Relaxed structures: Fm-3m Pt(111) on Fm-3m ThN(111)

7 cells of Pt(111) on 4 of ThN(111), with [3-1-2] along [10-1]; the film is strained by −0.9% and −0.9% in the plane and +1.4% along its normal. The learned potential PET-MAD placed the film on the substrate, for up to three pairs of terminations. DFT then relaxed up to 6 Å on each side of the interface, with the rest of the substrate held and the rest of the film rigid, and the same atoms of each slab alone.

The strained slab of Fm-3m Pt(111) alone (Pt42), relaxed in r2SCAN+rVV10:
42
Lattice="7.298 0 0 -3.649 6.3202 0 0 0 25.6" pbc="T T F"
Pt 7.286 0.003 7.061
Pt 2.594 0.906 7.061
Pt 5.2 1.809 7.061
Pt 0.509 2.712 7.061
Pt 3.115 3.614 7.061
Pt -1.576 4.517 7.061
Pt 1.03 5.42 7.061
Pt 5.724 0.301 9.381
Pt 1.033 1.204 9.381
Pt 3.639 2.107 9.381
Pt -1.053 3.01 9.381
Pt 1.554 3.913 9.381
Pt 4.16 4.816 9.381
Pt -0.531 5.719 9.381
Pt 4.161 0.604 11.661
Pt -0.53 1.506 11.661
Pt 2.076 2.409 11.661
Pt 4.683 3.312 11.661
Pt -0.009 4.215 11.661
Pt 2.597 5.118 11.661
Pt -2.094 6.021 11.661
Pt 7.293 0.003 13.939
Pt 2.601 0.905 13.939
Pt 5.208 1.808 13.939
Pt 0.516 2.711 13.939
Pt 3.123 3.614 13.939
Pt -1.569 4.517 13.939
Pt 1.037 5.42 13.939
Pt 5.73 0.302 16.219
Pt 1.039 1.205 16.219
Pt 3.645 2.108 16.219
Pt -1.046 3.011 16.219
Pt 1.56 3.914 16.219
Pt 4.166 4.817 16.219
Pt -0.525 5.72 16.219
Pt 4.163 0.603 18.539
Pt -0.528 1.506 18.539
Pt 2.078 2.409 18.539
Pt 4.685 3.311 18.539
Pt -0.007 4.214 18.539
Pt 2.599 5.117 18.539
Pt -2.092 6.02 18.539
